Relaxed surfaces of YLi26Au27 (Pm-3m)

Miller indices refer to the conventional cell with roughly a = 9.3 Å. A slab's termination, or an adsorbate's site, needn't be the most stable one. Unless it was free, the lattice is the bulk crystal's, which may come from another functional.

A (110) slab with H added as an adsorbate (54 Au, 1 H, 52 Li and 2 Y atoms), relaxed in r2SCAN with the first 54 atoms held:
109
Lattice="9.3831 0 0 0 13.2697 0 0 0 26.6419" pbc="T T F"
Li 0 2.187 6.337
Li 0 11.083 6.337
Li 3.172 2.31 6.386
Li 6.212 2.31 6.386
Li 0 6.635 6.38
Li 3.086 6.635 6.364
Li 6.297 6.635 6.364
Li 3.172 10.96 6.386
Li 6.212 10.96 6.386
Au 1.843 0 6.55
Au 7.541 0 6.55
Au 4.692 0 6.64
Au 1.523 4.444 6.723
Au 7.86 4.444 6.723
Au 4.692 4.485 6.689
Au 1.523 8.825 6.723
Au 4.692 8.784 6.689
Au 7.86 8.825 6.723
Y 0 0 8.714
Au 1.696 2.317 8.739
Au 4.692 2.275 8.743
Au 7.687 2.317 8.739
Au 1.543 6.635 8.733
Au 4.692 6.635 8.683
Au 7.84 6.635 8.733
Au 1.696 10.953 8.739
Au 4.692 10.995 8.743
Au 7.687 10.953 8.739
Li 3.221 0 8.815
Li 6.163 0 8.815
Li 0 4.41 8.821
Li 3.163 4.515 8.773
Li 6.22 4.515 8.773
Li 3.163 8.755 8.773
Li 6.22 8.755 8.773
Li 0 8.86 8.821
Au 1.596 4.446 10.943
Au 7.787 4.446 10.943
Li 0 6.635 10.946
Li 3.182 6.635 10.888
Li 6.201 6.635 10.888
Au 1.596 8.824 10.943
Au 7.787 8.824 10.943
Au 4.692 0 11.01
Li 3.141 2.221 10.975
Li 6.242 2.221 10.975
Li 0 2.26 11.014
Au 4.692 4.414 10.974
Au 4.692 8.855 10.974
Li 0 11.009 11.014
Li 3.141 11.048 10.975
Li 6.242 11.048 10.975
Au 1.664 0 11.107
Au 7.719 0 11.107
Au 1.623 6.635 13.047
Au 7.76 6.635 13.047
Au 4.692 6.635 13.065
Li 0 0 13.2
Au 1.617 2.19 13.179
Au 4.692 2.223 13.157
Au 7.766 2.19 13.179
Li 0 4.366 13.154
Li 3.134 4.426 13.163
Li 6.249 4.426 13.163
Li 3.134 8.844 13.163
Li 6.249 8.844 13.163
Li 0 8.903 13.154
Au 4.692 11.046 13.157
Au 1.617 11.079 13.179
Au 7.766 11.079 13.179
Li 3.196 0 13.287
Li 6.187 0 13.287
Li 3.161 2.124 15.348
Li 6.222 2.124 15.348
Li 0 2.241 15.291
Li 3.227 6.635 15.283
Li 6.156 6.635 15.283
Li 0 11.029 15.291
Li 3.161 11.146 15.348
Li 6.222 11.146 15.348
Au 1.537 0 15.418
Au 7.846 0 15.418
Au 1.695 4.323 15.407
Au 7.688 4.323 15.407
Au 4.692 4.36 15.37
Au 1.695 8.946 15.407
Au 4.692 8.909 15.37
Au 7.688 8.946 15.407
Au 4.692 0 15.481
Y 0 6.635 15.457
Au 4.692 2.147 17.448
Au 1.524 2.189 17.409
Au 7.859 2.189 17.409
Au 1.524 11.081 17.409
Au 4.692 11.123 17.448
Au 7.859 11.081 17.409
Au 4.692 6.635 17.487
Au 1.926 6.635 17.595
Au 7.457 6.635 17.595
Li 3.184 4.315 17.742
Li 6.199 4.315 17.742
Li 3.184 8.955 17.742
Li 6.199 8.955 17.742
Li 0 0 17.778
Li 3.078 0 17.806
Li 6.305 0 17.806
Li 0 4.412 17.781
Li 0 8.857 17.781
H 0 6.635 17.85

A (110) slab with H added as an adsorbate (54 Au, 1 H, 52 Li and 2 Y atoms), relaxed in r2SCAN with the first 54 atoms held:
109
Lattice="9.3831 0 0 0 13.2697 0 0 0 26.6419" pbc="T T F"
Li 0 2.187 6.337
Li 0 11.083 6.337
Li 3.172 2.31 6.386
Li 6.212 2.31 6.386
Li 0 6.635 6.38
Li 3.086 6.635 6.364
Li 6.297 6.635 6.364
Li 3.172 10.96 6.386
Li 6.212 10.96 6.386
Au 1.843 0 6.55
Au 7.541 0 6.55
Au 4.692 0 6.64
Au 1.523 4.444 6.723
Au 7.86 4.444 6.723
Au 4.692 4.485 6.689
Au 1.523 8.825 6.723
Au 4.692 8.784 6.689
Au 7.86 8.825 6.723
Y 0 0 8.714
Au 1.696 2.317 8.739
Au 4.692 2.275 8.743
Au 7.687 2.317 8.739
Au 1.543 6.635 8.733
Au 4.692 6.635 8.683
Au 7.84 6.635 8.733
Au 1.696 10.953 8.739
Au 4.692 10.995 8.743
Au 7.687 10.953 8.739
Li 3.221 0 8.815
Li 6.163 0 8.815
Li 0 4.41 8.821
Li 3.163 4.515 8.773
Li 6.22 4.515 8.773
Li 3.163 8.755 8.773
Li 6.22 8.755 8.773
Li 0 8.86 8.821
Au 1.596 4.446 10.943
Au 7.787 4.446 10.943
Li 0 6.635 10.946
Li 3.182 6.635 10.888
Li 6.201 6.635 10.888
Au 1.596 8.824 10.943
Au 7.787 8.824 10.943
Au 4.692 0 11.01
Li 3.141 2.221 10.975
Li 6.242 2.221 10.975
Li 0 2.26 11.014
Au 4.692 4.414 10.974
Au 4.692 8.855 10.974
Li 0 11.009 11.014
Li 3.141 11.048 10.975
Li 6.242 11.048 10.975
Au 1.664 0 11.107
Au 7.719 0 11.107
Au 1.633 6.633 13.039
Au 7.75 6.633 13.039
Au 4.692 2.225 13.124
Li 3.123 4.408 13.145
Li 6.26 4.408 13.145
Au 4.692 6.622 13.077
Li 0 8.889 13.145
Au 1.572 2.172 13.22
Au 7.811 2.172 13.22
Li 0 4.363 13.154
Li 3.146 8.832 13.172
Li 6.237 8.832 13.172
Au 4.692 11.031 13.166
Au 1.63 11.063 13.165
Au 7.753 11.063 13.165
Li 0 13.239 13.211
Li 3.198 13.267 13.275
Li 6.185 13.267 13.275
Li 3.226 2.112 15.297
Li 6.157 2.112 15.297
Au 4.692 4.39 15.331
Li 3.204 6.642 15.299
Li 6.179 6.642 15.299
Li 0 11.072 15.25
Au 1.56 0.019 15.417
Au 7.823 0.019 15.417
Au 1.723 4.288 15.407
Au 7.66 4.288 15.407
Y 0 6.587 15.44
Au 1.66 8.944 15.383
Au 4.692 8.889 15.395
Au 7.723 8.944 15.383
Li 3.141 11.125 15.351
Li 6.242 11.125 15.351
Li 0 2.232 15.477
Au 4.692 13.224 15.468
Au 1.467 11.083 17.395
Au 4.692 11.057 17.427
Au 7.916 11.083 17.395
Au 4.692 2.14 17.476
Au 1.86 2.177 17.486
Au 7.523 2.177 17.486
Au 4.692 6.685 17.459
Au 1.823 6.628 17.616
Au 7.56 6.628 17.616
Li 0 0.113 17.711
Li 3.24 4.415 17.736
Li 6.144 4.415 17.736
Li 3.129 8.942 17.747
Li 6.254 8.942 17.747
H 0 2.198 17.78
Li 0 4.318 17.754
Li 0 8.8 17.821
Li 3.128 13.153 17.813
Li 6.255 13.153 17.813

A (110) slab with H added as an adsorbate (54 Au, 1 H, 52 Li and 2 Y atoms), relaxed in r2SCAN with the first 54 atoms held:
109
Lattice="9.3831 0 0 0 13.2697 0 0 0 26.6419" pbc="T T F"
Li 0 2.187 6.337
Li 0 11.083 6.337
Li 3.172 2.31 6.386
Li 6.212 2.31 6.386
Li 0 6.635 6.38
Li 3.086 6.635 6.364
Li 6.297 6.635 6.364
Li 3.172 10.96 6.386
Li 6.212 10.96 6.386
Au 1.843 0 6.55
Au 7.541 0 6.55
Au 4.692 0 6.64
Au 1.523 4.444 6.723
Au 7.86 4.444 6.723
Au 4.692 4.485 6.689
Au 1.523 8.825 6.723
Au 4.692 8.784 6.689
Au 7.86 8.825 6.723
Y 0 0 8.714
Au 1.696 2.317 8.739
Au 4.692 2.275 8.743
Au 7.687 2.317 8.739
Au 1.543 6.635 8.733
Au 4.692 6.635 8.683
Au 7.84 6.635 8.733
Au 1.696 10.953 8.739
Au 4.692 10.995 8.743
Au 7.687 10.953 8.739
Li 3.221 0 8.815
Li 6.163 0 8.815
Li 0 4.41 8.821
Li 3.163 4.515 8.773
Li 6.22 4.515 8.773
Li 3.163 8.755 8.773
Li 6.22 8.755 8.773
Li 0 8.86 8.821
Au 1.596 4.446 10.943
Au 7.787 4.446 10.943
Li 0 6.635 10.946
Li 3.182 6.635 10.888
Li 6.201 6.635 10.888
Au 1.596 8.824 10.943
Au 7.787 8.824 10.943
Au 4.692 0 11.01
Li 3.141 2.221 10.975
Li 6.242 2.221 10.975
Li 0 2.26 11.014
Au 4.692 4.414 10.974
Au 4.692 8.855 10.974
Li 0 11.009 11.014
Li 3.141 11.048 10.975
Li 6.242 11.048 10.975
Au 1.664 0 11.107
Au 7.719 0 11.107
Au 1.622 6.623 13.037
Au 7.761 6.623 13.037
Li 0 4.369 13.142
Au 4.692 6.643 13.062
Au 4.692 11.032 13.141
Li 0 0.005 13.196
Au 1.629 2.192 13.178
Au 4.692 2.176 13.213
Au 7.754 2.192 13.178
Li 3.154 4.421 13.154
Li 6.229 4.421 13.154
Li 3.114 8.84 13.162
Li 6.269 8.84 13.162
Li 0 8.917 13.159
Au 1.622 11.088 13.166
Au 7.761 11.088 13.166
Li 3.209 -0.001 13.299
Li 6.174 -0.001 13.299
Li 0 2.271 15.271
Li 3.216 6.665 15.28
Li 6.167 6.665 15.28
Au 4.692 8.934 15.343
Li 0 11.051 15.25
Li 3.167 11.191 15.332
Li 6.216 11.191 15.332
Au 1.534 0.054 15.402
Au 7.849 0.054 15.402
Li 3.167 2.168 15.365
Li 6.216 2.168 15.365
Au 1.684 4.374 15.356
Au 4.692 4.415 15.376
Au 7.699 4.374 15.356
Y 0 6.706 15.444
Au 1.737 8.996 15.436
Au 7.647 8.996 15.436
Au 4.692 13.248 15.591
Au 1.495 2.289 17.397
Au 7.888 2.289 17.397
Au 4.692 6.694 17.445
Au 1.478 11.154 17.376
Au 7.905 11.154 17.376
Au 4.692 2.247 17.469
Au 4.692 11.251 17.504
Au 1.862 6.737 17.596
Au 7.521 6.737 17.596
Li 3.16 4.411 17.726
Li 6.224 4.411 17.726
Li 0 0.092 17.771
Li 3.044 0.106 17.782
Li 6.339 0.106 17.782
Li 0 4.566 17.838
Li 0 8.879 17.828
Li 3.223 9.059 17.846
Li 6.16 9.059 17.846
H 4.692 10.092 18.739

A (110) slab with S added as an adsorbate (54 Au, 52 Li, 1 S and 2 Y atoms), relaxed in r2SCAN with the first 54 atoms held:
109
Lattice="9.3831 0 0 0 13.2697 0 0 0 26.6419" pbc="T T F"
Li 0 2.187 6.337
Li 0 11.083 6.337
Li 3.172 2.31 6.386
Li 6.212 2.31 6.386
Li 0 6.635 6.38
Li 3.086 6.635 6.364
Li 6.297 6.635 6.364
Li 3.172 10.96 6.386
Li 6.212 10.96 6.386
Au 1.843 0 6.55
Au 7.541 0 6.55
Au 4.692 0 6.64
Au 1.523 4.444 6.723
Au 7.86 4.444 6.723
Au 4.692 4.485 6.689
Au 1.523 8.825 6.723
Au 4.692 8.784 6.689
Au 7.86 8.825 6.723
Y 0 0 8.714
Au 1.696 2.317 8.739
Au 4.692 2.275 8.743
Au 7.687 2.317 8.739
Au 1.543 6.635 8.733
Au 4.692 6.635 8.683
Au 7.84 6.635 8.733
Au 1.696 10.953 8.739
Au 4.692 10.995 8.743
Au 7.687 10.953 8.739
Li 3.221 0 8.815
Li 6.163 0 8.815
Li 0 4.41 8.821
Li 3.163 4.515 8.773
Li 6.22 4.515 8.773
Li 3.163 8.755 8.773
Li 6.22 8.755 8.773
Li 0 8.86 8.821
Au 1.596 4.446 10.943
Au 7.787 4.446 10.943
Li 0 6.635 10.946
Li 3.182 6.635 10.888
Li 6.201 6.635 10.888
Au 1.596 8.824 10.943
Au 7.787 8.824 10.943
Au 4.692 0 11.01
Li 3.141 2.221 10.975
Li 6.242 2.221 10.975
Li 0 2.26 11.014
Au 4.692 4.414 10.974
Au 4.692 8.855 10.974
Li 0 11.009 11.014
Li 3.141 11.048 10.975
Li 6.242 11.048 10.975
Au 1.664 0 11.107
Au 7.719 0 11.107
Au 4.692 2.23 13.146
Li 3.119 4.446 13.133
Li 6.264 4.446 13.133
Au 4.692 6.635 13.077
Li 3.119 8.824 13.133
Li 6.264 8.824 13.133
Au 4.692 11.04 13.146
Li 0 0 13.194
Au 1.618 2.19 13.159
Au 7.765 2.19 13.159
Li 0 4.387 13.164
Au 1.54 6.635 13.162
Au 7.843 6.635 13.162
Li 0 8.883 13.164
Au 1.618 11.079 13.159
Au 7.765 11.079 13.159
Li 3.201 0 13.282
Li 6.182 0 13.282
Li 3.163 2.129 15.335
Li 6.22 2.129 15.335
Li 0 2.233 15.266
Au 1.667 4.324 15.35
Au 7.716 4.324 15.35
Au 4.692 4.354 15.302
Li 3.183 6.635 15.283
Li 6.2 6.635 15.283
Au 1.667 8.946 15.35
Au 4.692 8.916 15.302
Au 7.716 8.946 15.35
Li 0 11.037 15.266
Li 3.163 11.141 15.335
Li 6.22 11.141 15.335
Au 1.536 0 15.401
Au 7.847 0 15.401
Au 4.692 0 15.469
Y 0 6.635 15.764
Au 4.692 2.122 17.433
Au 1.512 2.197 17.376
Au 7.872 2.197 17.376
Au 4.692 6.635 17.383
Au 1.512 11.072 17.376
Au 4.692 11.147 17.433
Au 7.872 11.072 17.376
Li 3.204 4.275 17.655
Li 6.179 4.275 17.655
Li 3.204 8.995 17.655
Li 6.179 8.995 17.655
Li 0 0 17.773
Li 3.056 0 17.794
Li 6.327 0 17.794
Au 2.139 6.635 17.797
Au 7.245 6.635 17.797
Li 0 4.292 18.186
Li 0 8.977 18.186
S 0 6.635 18.855

A (110) slab with S added as an adsorbate (54 Au, 52 Li, 1 S and 2 Y atoms), relaxed in r2SCAN with the first 54 atoms held:
109
Lattice="9.3831 0 0 0 13.2697 0 0 0 26.6419" pbc="T T F"
Li 0 2.187 6.337
Li 0 11.083 6.337
Li 3.172 2.31 6.386
Li 6.212 2.31 6.386
Li 0 6.635 6.38
Li 3.086 6.635 6.364
Li 6.297 6.635 6.364
Li 3.172 10.96 6.386
Li 6.212 10.96 6.386
Au 1.843 0 6.55
Au 7.541 0 6.55
Au 4.692 0 6.64
Au 1.523 4.444 6.723
Au 7.86 4.444 6.723
Au 4.692 4.485 6.689
Au 1.523 8.825 6.723
Au 4.692 8.784 6.689
Au 7.86 8.825 6.723
Y 0 0 8.714
Au 1.696 2.317 8.739
Au 4.692 2.275 8.743
Au 7.687 2.317 8.739
Au 1.543 6.635 8.733
Au 4.692 6.635 8.683
Au 7.84 6.635 8.733
Au 1.696 10.953 8.739
Au 4.692 10.995 8.743
Au 7.687 10.953 8.739
Li 3.221 0 8.815
Li 6.163 0 8.815
Li 0 4.41 8.821
Li 3.163 4.515 8.773
Li 6.22 4.515 8.773
Li 3.163 8.755 8.773
Li 6.22 8.755 8.773
Li 0 8.86 8.821
Au 1.596 4.446 10.943
Au 7.787 4.446 10.943
Li 0 6.635 10.946
Li 3.182 6.635 10.888
Li 6.201 6.635 10.888
Au 1.596 8.824 10.943
Au 7.787 8.824 10.943
Au 4.692 0 11.01
Li 3.141 2.221 10.975
Li 6.242 2.221 10.975
Li 0 2.26 11.014
Au 4.692 4.414 10.974
Au 4.692 8.855 10.974
Li 0 11.009 11.014
Li 3.141 11.048 10.975
Li 6.242 11.048 10.975
Au 1.664 0 11.107
Au 7.719 0 11.107
Au 4.694 6.636 13.05
Au 7.756 6.61 13.028
Au 1.619 6.651 13.022
Li 0.028 4.343 13.137
Li 6.214 4.403 13.139
Li 9.358 8.889 13.144
Au 1.61 11.042 13.125
Au 4.717 11.017 13.144
Au 4.64 2.213 13.224
Au 7.763 2.179 13.171
Li 3.123 4.438 13.198
Li 3.153 8.836 13.157
Li 6.26 8.823 13.17
Au 7.752 11.071 13.181
Li 0.023 13.266 13.197
Au 1.675 2.172 13.264
Li 3.194 13.238 13.321
Li 6.167 13.267 13.297
Li 0.044 11.042 15.233
Li 6.214 2.105 15.317
Li 9.379 2.245 15.276
Au 7.665 4.326 15.31
Li 3.217 6.614 15.264
Li 6.172 6.633 15.266
Au 1.701 8.933 15.35
Li 3.132 11.168 15.261
Au 4.682 4.354 15.419
Y 0.004 6.611 15.43
Au 4.687 8.901 15.377
Au 7.691 8.939 15.396
Li 6.21 11.141 15.406
Au 7.861 13.226 15.375
Au 4.669 0.014 15.543
Au 1.566 0.051 15.475
Au 1.725 4.292 15.473
Li 3.19 2.134 15.714
Au 7.828 2.172 17.357
Au 4.7 6.653 17.429
Au 8.017 11.001 17.377
Au 1.56 11.055 17.381
Au 4.499 11.094 17.414
Au 1.092 2.238 17.641
Au 1.855 6.586 17.578
Au 7.535 6.731 17.588
Au 5.191 2.106 17.706
Li 6.288 4.44 17.705
Li 6.181 9.036 17.75
Li 3.141 8.869 17.752
Li 6.368 13.037 17.775
Li 9.344 13.203 17.792
Li 3.225 4.324 17.9
Li 9.28 4.562 17.892
Li 0.068 8.757 17.86
Li 3.066 0.015 17.979
S 3.127 2.192 18.899

A (110) slab (54 Au, 52 Li and 2 Y atoms), relaxed in r2SCAN with the first 54 atoms held:
108
Lattice="9.3831 0 0 0 13.2697 0 0 0 26.6419" pbc="T T F"
Li 0 2.187 6.337
Li 0 11.083 6.337
Li 3.172 2.31 6.386
Li 6.212 2.31 6.386
Li 0 6.635 6.38
Li 3.086 6.635 6.364
Li 6.297 6.635 6.364
Li 3.172 10.96 6.386
Li 6.212 10.96 6.386
Au 1.843 0 6.55
Au 7.541 0 6.55
Au 4.692 0 6.64
Au 1.523 4.444 6.723
Au 7.86 4.444 6.723
Au 4.692 4.485 6.689
Au 1.523 8.825 6.723
Au 4.692 8.784 6.689
Au 7.86 8.825 6.723
Y 0 0 8.714
Au 1.696 2.317 8.739
Au 4.692 2.275 8.743
Au 7.687 2.317 8.739
Au 1.543 6.635 8.733
Au 4.692 6.635 8.683
Au 7.84 6.635 8.733
Au 1.696 10.953 8.739
Au 4.692 10.995 8.743
Au 7.687 10.953 8.739
Li 3.221 0 8.815
Li 6.163 0 8.815
Li 0 4.41 8.821
Li 3.163 4.515 8.773
Li 6.22 4.515 8.773
Li 3.163 8.755 8.773
Li 6.22 8.755 8.773
Li 0 8.86 8.821
Au 1.596 4.446 10.943
Au 7.787 4.446 10.943
Li 0 6.635 10.946
Li 3.182 6.635 10.888
Li 6.201 6.635 10.888
Au 1.596 8.824 10.943
Au 7.787 8.824 10.943
Au 4.692 0 11.01
Li 3.141 2.221 10.975
Li 6.242 2.221 10.975
Li 0 2.26 11.014
Au 4.692 4.414 10.974
Au 4.692 8.855 10.974
Li 0 11.009 11.014
Li 3.141 11.048 10.975
Li 6.242 11.048 10.975
Au 1.664 0 11.107
Au 7.719 0 11.107
Au 1.629 6.635 13.037
Au 7.754 6.635 13.037
Li 0 4.371 13.146
Au 4.692 6.635 13.069
Li 0 8.899 13.146
Li 0 0 13.197
Au 1.617 2.19 13.179
Au 4.692 2.226 13.161
Au 7.766 2.19 13.179
Li 3.14 4.425 13.16
Li 6.243 4.425 13.16
Li 3.14 8.845 13.16
Li 6.243 8.845 13.16
Au 4.692 11.043 13.161
Au 1.617 11.08 13.179
Au 7.766 11.08 13.179
Li 3.198 0 13.286
Li 6.185 0 13.286
Li 0 2.231 15.29
Li 3.211 6.635 15.287
Li 6.172 6.635 15.287
Li 0 11.039 15.29
Au 1.541 0 15.412
Au 7.842 0 15.412
Li 3.166 2.126 15.356
Li 6.217 2.126 15.356
Au 1.695 4.316 15.38
Au 7.688 4.316 15.38
Au 4.692 4.371 15.376
Y 0 6.635 15.439
Au 4.692 8.898 15.376
Au 1.695 8.954 15.38
Au 7.688 8.954 15.38
Li 3.166 11.143 15.356
Li 6.217 11.143 15.356
Au 4.692 0 15.484
Au 1.516 2.196 17.405
Au 7.867 2.196 17.405
Au 4.692 6.635 17.443
Au 1.516 11.074 17.405
Au 7.867 11.074 17.405
Au 4.692 2.155 17.451
Au 4.692 11.115 17.451
Au 1.848 6.635 17.6
Au 7.536 6.635 17.6
Li 3.173 4.33 17.74
Li 6.21 4.33 17.74
Li 3.173 8.94 17.74
Li 6.21 8.94 17.74
Li 0 0 17.771
Li 3.078 0 17.795
Li 6.305 0 17.795
Li 0 4.454 17.811
Li 0 8.816 17.811
